Crystal record: Li2ReI6 (P-31m)

Li2ReI6 was built from Li2ReBr6 (P-31m; itself a constructed crystal) by replacing Br by I.

Our DFT code relaxed the cell in r2SCAN+rVV10, with our DFT code's soft PAW datasets, plane waves to 500 eV, Gaussian smearing of 0.02 eV. That geometry also served for the hybrid HSE06 (our DFT code) and PBEsol+SOC (VASP). A copy was also relaxed with rVV10 (our DFT code).

Computing times, on virtual CPUs of a shared Intel Xeon server
Method | k-points | One run
r2SCAN+rVV10 (our DFT code) | 5×5×4 | 2.6 min on 2 CPUs
rVV10 (our DFT code) | 5×5×4 | 3.2 min on 1 CPU
PBEsol+SOC (VASP) | 5×5×4 | not given
r2SCAN (our DFT code) | 5×5×4 | 7 min on 1 CPU
MGGAC (VASP) | 5×5×4 | not given
HSE06 (our DFT code) | 3×3×2 | 6.1 min on 2 CPUs
One run is the wall time to compute the 9-atom cell from scratch, at fixed geometry with those k-points, plus any analysis of its bands, orbitals and charges, which differs between methods.

The formation energy's elemental references include the I2 molecule. Bulk Li2ReI6 was computed with parallel spins. At its relaxed geometry under rVV10, the lower of two antiparallel starts ends about 40 meV per magnetic atom lower, so the moment, gap and stability given are not the ground state's.

Trigonal, P-31m (No. 162), with a = 7.095 Å, c = 6.787 Å
Li 2c (1/3, 2/3, 0)
I 6k (0, 0.3131, 0.237)
Re 1a (0, 0, 0)

Li has 6 I at 2.92 Å; Re has 6 I at 2.74 Å.

Property | Method and value
Band gap (eV) | r2SCAN+rVV10 gives 1.18, HSE06 gives 1.96, rVV10 gives 0.48, PBEsol+SOC gives 0.27
Formation energy (eV/atom) | r2SCAN+rVV10 gives −0.907, rVV10 gives −0.858
Spin moment per atom (μB) | r2SCAN+rVV10 gives 0.33, HSE06 gives 0.33, rVV10 gives 0.33, PBEsol+SOC gives 0.31
Volume per atom (Å³) | r2SCAN+rVV10 gives 32.87, rVV10 gives 32.80
Bulk modulus (GPa) | r2SCAN+rVV10 gives 14, rVV10 gives 16
Harmonic-mean hole mass (m_e) | r2SCAN+rVV10 gives 1.19
Shear modulus (GPa) | r2SCAN+rVV10 gives 8, rVV10 gives 8
Highest TO phonon at Γ (cm⁻¹) | rVV10 gives 230

In r2SCAN+rVV10 the valence edge is mainly I p and Re d; the conduction edge is mainly Re d.

At 0 K, rVV10 finds no imaginary vibration at the zone centre.